Relaxed structures: Fm-3m Cu(111) on R3m MoS2(0001)

7 cells of Cu(111) on 4 of MoS2(0001), with [3-1-2] along [1-210]; the film is strained by −4.8% and −4.8% in the plane and +2.9% along its normal. The learned potential PET-MAD placed the film on the substrate, for up to three pairs of terminations. DFT then relaxed up to 6 Å on each side of the interface, with the rest of the substrate held and the rest of the film rigid, and the same atoms of each slab alone.

The strained slab of Fm-3m Cu(111) alone (Cu42), relaxed in r2SCAN+rVV10:
42
Lattice="6.3551 0 0 -3.1776 5.5037 0 0 0 24" pbc="T T F"
Cu 2.855 0.625 6.689
Cu 5.125 1.411 6.689
Cu 1.04 2.197 6.689
Cu 3.309 2.984 6.689
Cu -0.776 3.77 6.689
Cu 1.494 4.556 6.689
Cu -2.592 5.342 6.689
Cu 5.575 0.101 8.808
Cu 1.49 0.887 8.808
Cu 3.759 1.673 8.808
Cu -0.326 2.459 8.808
Cu 1.944 3.246 8.808
Cu -2.142 4.032 8.808
Cu 0.128 4.818 8.808
Cu 4.206 0.362 10.923
Cu 0.12 1.148 10.923
Cu 2.39 1.934 10.923
Cu 4.659 2.721 10.923
Cu 0.574 3.507 10.923
Cu 2.844 4.293 10.923
Cu -1.242 5.08 10.923
Cu 2.85 0.637 13.045
Cu 5.12 1.423 13.045
Cu 1.034 2.209 13.045
Cu 3.304 2.995 13.045
Cu -0.781 3.782 13.045
Cu 1.488 4.568 13.045
Cu -2.597 5.354 13.045
Cu 5.579 0.105 15.138
Cu 1.494 0.891 15.138
Cu 3.763 1.678 15.138
Cu -0.322 2.464 15.138
Cu 1.948 3.25 15.138
Cu -2.138 4.036 15.138
Cu 0.132 4.823 15.138
Cu 4.218 0.368 17.24
Cu 0.133 1.154 17.24
Cu 2.402 1.94 17.24
Cu 4.672 2.727 17.24
Cu 0.587 3.513 17.24
Cu 2.856 4.299 17.24
Cu -1.229 5.085 17.24
